Relaxed structures: Fd-3m LaRh2(100) on Pnma Ru2Si(100)

2 cells of LaRh2(100) on 2 of Ru2Si(100), with [010] along [001]; the film is strained by +5.0% and −3.2% in the plane and −0.6% along its normal. The learned potential PET-MAD placed the film on the substrate, for up to three pairs of terminations. DFT then relaxed up to 6 Å on each side of the interface, with the rest of the substrate held and the rest of the film rigid, and the same atoms of each slab alone.

The interface (14 La, 28 Rh, 40 Ru and 20 Si atoms), relaxed in r2SCAN+rVV10:
102
Lattice="0 7.3835 0 -8.007 0 0 0 0 40.32" pbc="T T F"
Ru -7.006 6.931 7.385
Ru -3.003 6.931 7.385
Si -7.003 4.574 7.731
Si -2.999 4.574 7.731
Si -5.004 0.693 8.117
Si -1 0.693 8.117
Ru -5.004 3.223 8.368
Ru -1.001 3.223 8.368
Ru -5.003 5.752 8.932
Ru -0.999 5.752 8.932
Ru -7.005 1.748 9.105
Ru -3.002 1.748 9.105
Si -7.003 6.795 9.925
Si -3 6.795 9.925
Ru -7.006 4.252 10.067
Ru -3.003 4.252 10.067
Ru -5.003 0.477 10.748
Ru -0.999 0.477 10.748
Si -5.005 2.966 10.726
Si -1.001 2.966 10.726
Ru -5.005 5.28 11.577
Ru -1.002 5.28 11.577
Ru -7.007 2.101 11.746
Ru -3.003 2.101 11.746
Ru -7.006 6.9 12.507
Ru -3.003 6.9 12.507
Si -7.006 4.414 12.684
Si -3.003 4.414 12.684
Si -5.004 0.722 13.206
Si -1.001 0.722 13.206
Ru -5.004 3.208 13.382
Ru -1.001 3.208 13.382
Ru -5.004 5.815 14.186
Ru -1.001 5.815 14.186
Ru -3.004 1.541 14.329
Ru -7.01 1.579 14.383
Ru -2.996 4.156 15.147
Ru -6.993 4.16 15.161
Si -6.999 6.678 15.202
Si -3.016 6.635 15.353
Si -5.006 2.975 15.827
Si -0.973 2.977 15.831
Ru -4.992 0.513 16.038
Ru -1.017 0.484 16.03
Ru -5.023 5.282 16.806
Ru -0.988 5.297 16.779
Ru -2.971 2.066 16.888
Ru -7.024 2.077 17.043
Ru -7.021 6.867 17.676
Si -3.013 4.445 17.756
Ru -2.925 6.878 17.846
Si -7.076 4.378 17.872
Ru -4.966 3.07 18.383
Si -5.01 0.511 18.475
Ru -1.103 3.18 18.488
Si -0.898 0.706 18.599
Ru -2.989 1.679 19.451
Ru -5.738 5.378 19.545
Ru -0.702 5.782 19.512
Ru -6.93 0.266 20.143
Rh -3.109 4.223 20.125
Rh -5.195 2.006 20.65
La -7.946 3.15 20.953
La -3.662 6.804 21.143
Rh -0.938 0.355 21.878
Rh -6.915 5.877 21.941
Rh -2.892 2.31 22.084
Rh -5.014 4.106 22.067
La -1.857 4.945 23.022
La -6.004 1.214 23.18
Rh -0.913 2.19 23.895
Rh -6.999 4.108 23.95
Rh -2.938 0.397 23.956
Rh -4.956 5.889 23.976
La -3.937 3.164 24.907
La -0.013 6.816 24.925
Rh -4.963 0.362 25.84
Rh -6.965 2.208 25.838
Rh -0.96 4.054 25.84
Rh -2.962 5.899 25.838
La -1.961 1.284 26.787
La -5.964 4.976 26.787
Rh -6.965 0.362 27.735
Rh -4.963 2.207 27.735
Rh -2.962 4.054 27.735
Rh -0.959 5.899 27.735
La -0.017 3.18 28.695
La -4.021 6.872 28.695
Rh -0.916 0.355 29.673
Rh -2.977 2.206 29.658
Rh -4.92 4.046 29.673
Rh -6.98 5.898 29.658
La -6.074 1.365 30.577
La -2.071 5.056 30.577
Rh -2.938 0.311 31.428
Rh -6.941 4.003 31.428
Rh -1.045 2.293 31.464
Rh -5.048 5.984 31.464
La -4.019 3.089 32.735
La -0.015 6.781 32.735
Rh -4.924 0.806 33.036
Rh -0.921 4.498 33.036

The strained slab of Fd-3m LaRh2(100) alone (14 La and 28 Rh atoms), relaxed in r2SCAN+rVV10:
42
Lattice="0 7.3835 0 -8.007 0 0 0 0 25.6" pbc="T T F"
Rh -6.99 0.906 6.575
Rh -2.986 4.599 6.575
La -7.859 3.127 6.882
La -3.853 6.821 6.883
Rh -2.833 2.381 8.134
Rh -6.837 6.072 8.134
Rh -0.948 0.363 8.184
Rh -4.951 4.055 8.184
La -5.79 1.43 9.06
La -1.786 5.122 9.061
Rh -2.953 0.424 9.926
Rh -6.957 4.115 9.926
Rh -0.886 2.27 9.954
Rh -4.89 5.962 9.954
La -3.856 3.233 10.92
La -7.86 6.925 10.921
Rh -4.907 0.426 11.86
Rh -6.909 2.272 11.858
Rh -0.903 4.118 11.86
Rh -2.905 5.963 11.858
La -1.904 1.349 12.807
La -5.908 5.04 12.807
Rh -6.909 0.426 13.755
Rh -4.906 2.271 13.755
Rh -2.905 4.118 13.755
Rh -0.902 5.963 13.755
La -7.968 3.244 14.715
La -3.964 6.936 14.715
Rh -0.86 0.419 15.693
Rh -2.92 2.27 15.678
Rh -4.863 4.11 15.693
Rh -6.924 5.962 15.678
La -6.018 1.429 16.597
La -2.014 5.12 16.597
Rh -2.881 0.375 17.448
Rh -6.884 4.067 17.448
Rh -0.988 2.357 17.484
Rh -4.992 6.048 17.484
La -3.962 3.153 18.755
La -7.966 6.845 18.755
Rh -4.868 0.87 19.056
Rh -0.864 4.562 19.056

The interface (14 La, 28 Rh, 40 Ru and 20 Si atoms), relaxed in r2SCAN+rVV10:
102
Lattice="0 7.3835 0 -8.007 0 0 0 0 40.32" pbc="T T F"
Ru -7.01 2.306 7.317
Ru -3.006 2.306 7.317
Ru -7.007 7.135 7.78
Ru -3.004 7.135 7.78
Si -7.006 4.743 8.066
Si -3.002 4.743 8.066
Si -5.005 0.723 8.531
Si -1.001 0.723 8.531
Ru -5.006 3.231 8.514
Ru -1.002 3.231 8.514
Ru -5.004 5.763 9.327
Ru -1.001 5.763 9.327
Ru -7.005 1.631 9.708
Ru -3.001 1.631 9.708
Ru -7.007 4.223 10.443
Ru -3.004 4.223 10.443
Si -7.005 6.678 10.506
Si -3.002 6.678 10.506
Si -5.004 2.928 11.007
Si -1.001 2.928 11.007
Ru -5.003 0.463 11.223
Ru -1 0.463 11.223
Ru -5.005 5.245 11.995
Ru -1.001 5.245 11.995
Ru -7.006 2.142 12.238
Ru -3.003 2.142 12.238
Ru -7.006 6.9 12.973
Ru -3.003 6.9 12.973
Si -7.006 4.414 13.15
Si -3.003 4.414 13.15
Si -5.004 0.722 13.671
Si -1.001 0.722 13.671
Ru -5.004 3.208 13.848
Ru -1.001 3.208 13.848
Ru -4.976 5.787 14.614
Ru -1.029 5.791 14.642
Ru -7.009 1.603 14.833
Ru -2.998 1.558 14.845
Ru -2.993 4.137 15.642
Ru -7.019 4.175 15.605
Si -7.015 6.66 15.602
Si -2.994 6.601 15.839
Si -5.011 2.976 16.267
Si -0.993 3.029 16.344
Ru -4.991 0.493 16.374
Ru -1.014 0.548 16.405
Ru -5.036 5.274 17.244
Ru -0.964 5.346 17.318
Ru -3.038 2.042 17.52
Ru -6.977 2.158 17.514
Ru -7 6.895 17.999
Si -3.055 4.323 18.155
Ru -3.027 6.874 18.275
Si -6.96 4.452 18.449
Si -5.039 1.048 18.667
Si -1 0.968 18.766
Ru -1.029 3.334 19.143
Ru -4.997 3.397 19.416
Ru -5.294 6.073 19.819
Ru -0.574 6.365 20.026
Rh -6.93 1.128 20.124
Rh -2.88 5.036 20.34
La -3.277 0.68 21.009
La -7.579 3.802 21.378
Rh -4.769 4.676 21.998
Rh -6.612 6.598 22.025
Rh -0.679 0.944 22.146
Rh -2.523 3.086 22.1
La -5.61 1.868 23.05
La -1.737 5.717 23.075
Rh -4.636 6.581 23.935
Rh -2.694 1.119 24.017
Rh -6.682 4.786 24.014
Rh -0.633 2.837 24.055
La -7.672 0.124 24.945
La -3.695 3.832 24.943
Rh -4.675 1.047 25.88
Rh -6.677 2.893 25.878
Rh -0.672 4.739 25.88
Rh -2.674 6.584 25.878
La -1.673 1.97 26.827
La -5.676 5.661 26.827
Rh -6.677 1.048 27.775
Rh -4.674 2.892 27.774
Rh -2.674 4.739 27.775
Rh -0.671 6.584 27.774
La -3.732 0.173 28.735
La -7.736 3.865 28.735
Rh -0.628 1.04 29.713
Rh -2.688 2.891 29.698
Rh -4.632 4.732 29.713
Rh -6.692 6.583 29.698
La -5.786 2.05 30.616
La -1.783 5.742 30.616
Rh -2.649 0.996 31.468
Rh -0.757 2.978 31.504
Rh -6.653 4.688 31.468
Rh -4.76 6.669 31.504
La -7.734 0.082 32.774
La -3.73 3.774 32.774
Rh -4.636 1.492 33.076
Rh -0.632 5.183 33.076

The interface (14 La, 28 Rh, 40 Ru and 20 Si atoms), relaxed in r2SCAN+rVV10:
102
Lattice="0 7.3835 0 -8.007 0 0 0 0 40.32" pbc="T T F"
Ru -7.006 6.931 7.321
Ru -3.003 6.931 7.321
Si -7.003 4.574 7.668
Si -2.999 4.574 7.668
Si -5.004 0.693 8.053
Si -1 0.693 8.053
Ru -5.004 3.223 8.304
Ru -1.001 3.223 8.304
Ru -5.003 5.752 8.868
Ru -0.999 5.752 8.868
Ru -7.005 1.748 9.041
Ru -3.002 1.748 9.041
Si -7.003 6.795 9.861
Si -3 6.795 9.861
Ru -7.006 4.252 10.003
Ru -3.003 4.252 10.003
Ru -5.003 0.477 10.684
Ru -0.999 0.477 10.684
Si -5.005 2.966 10.661
Si -1.001 2.966 10.661
Ru -5.005 5.28 11.513
Ru -1.002 5.28 11.513
Ru -7.007 2.101 11.682
Ru -3.003 2.101 11.682
Ru -7.006 6.9 12.443
Ru -3.003 6.9 12.443
Si -7.006 4.414 12.62
Si -3.003 4.414 12.62
Si -5.004 0.722 13.142
Si -1.001 0.722 13.142
Ru -5.004 3.208 13.318
Ru -1.001 3.208 13.318
Ru -5.004 5.815 14.122
Ru -1.001 5.815 14.122
Ru -2.996 1.543 14.296
Ru -7.001 1.558 14.316
Ru -6.999 4.159 15.052
Ru -3.007 4.163 15.093
Si -6.993 6.628 15.275
Si -2.992 6.639 15.313
Si -5.007 3.016 15.83
Si -0.985 2.97 15.782
Ru -4.995 0.541 15.91
Ru -0.98 0.533 15.922
Ru -0.935 5.265 16.652
Ru -5.069 5.318 16.759
Ru -2.962 2.088 16.95
Ru -7.001 2.192 17.016
Si -3.035 4.434 17.611
Ru -2.989 6.924 17.788
Ru -7.009 7.015 17.754
Si -6.889 4.518 18.164
Si -4.996 0.837 18.284
Si -1.047 0.84 18.307
Ru -4.931 3.2 18.605
Ru -0.975 3.349 18.554
Ru -0.898 5.806 19.102
Ru -4.946 5.849 19.346
Ru -2.841 1.823 19.647
Ru -7.444 1.691 19.828
Rh -2.969 4.384 20.017
Rh -6.998 6.53 20.519
Rh -5.051 0.914 20.626
Rh -0.515 4.303 21.045
La -5.702 3.694 21.433
La -2.201 7.03 21.366
Rh -1.284 2.164 21.96
Rh -7.043 0.929 22.396
Rh -4.931 6.355 22.433
Rh -2.854 4.366 22.632
La -3.919 1.694 23.43
La -7.84 5.549 23.492
Rh -0.954 0.873 24.303
Rh -6.865 2.63 24.368
Rh -4.94 4.547 24.383
Rh -2.93 6.353 24.387
La -1.879 3.571 25.286
La -5.897 7.328 25.35
Rh -2.914 0.853 26.245
Rh -4.915 2.7 26.244
Rh -6.918 4.545 26.245
Rh -0.912 6.392 26.244
La -7.918 1.776 27.192
La -3.915 5.468 27.192
Rh -4.897 0.818 28.154
Rh -2.922 2.698 28.156
Rh -0.894 4.51 28.154
Rh -6.925 6.39 28.156
La -5.856 3.578 29.034
La -1.853 7.27 29.034
Rh -6.941 0.94 29.974
Rh -2.938 4.631 29.974
Rh -1.019 2.698 30.123
Rh -5.022 6.39 30.123
La -3.846 1.661 30.931
La -7.849 5.353 30.931
Rh -0.828 0.718 31.92
Rh -6.902 2.815 31.885
Rh -4.832 4.409 31.92
Rh -2.899 6.507 31.885
La -6.482 0.471 32.89
La -2.478 4.163 32.89

The strained slab of Fd-3m LaRh2(100) alone (14 La and 28 Rh atoms), relaxed in r2SCAN+rVV10:
42
Lattice="0 7.3835 0 -8.007 0 0 0 0 25.6" pbc="T T F"
Rh -4.979 1.102 6.798
Rh -2.76 2.561 6.795
Rh -0.976 4.793 6.798
Rh -6.764 6.253 6.795
La -5.873 3.676 6.984
La -1.87 7.368 6.984
Rh -6.957 0.912 8.449
Rh -2.954 4.604 8.449
Rh -0.795 2.752 8.46
Rh -4.798 6.444 8.46
La -3.872 1.828 9.359
La -7.876 5.519 9.359
Rh -0.923 0.88 10.256
Rh -6.818 2.768 10.257
Rh -4.926 4.572 10.256
Rh -2.814 6.46 10.257
La -1.875 3.676 11.228
La -5.879 7.368 11.227
Rh -2.876 0.91 12.204
Rh -4.876 2.757 12.203
Rh -6.879 4.601 12.204
Rh -0.873 6.448 12.203
La -7.88 1.833 13.151
La -3.876 5.524 13.151
Rh -4.858 0.875 14.113
Rh -2.883 2.755 14.116
Rh -0.855 4.566 14.113
Rh -6.887 6.446 14.116
La -5.818 3.635 14.993
La -1.814 7.327 14.993
Rh -6.903 0.996 15.933
Rh -2.899 4.688 15.933
Rh -0.98 2.754 16.082
Rh -4.983 6.446 16.082
La -3.807 1.718 16.89
La -7.81 5.409 16.89
Rh -6.864 2.872 17.844
Rh -2.86 6.563 17.844
Rh -0.789 0.774 17.879
Rh -4.793 4.466 17.879
La -6.443 0.528 18.849
La -2.439 4.22 18.849
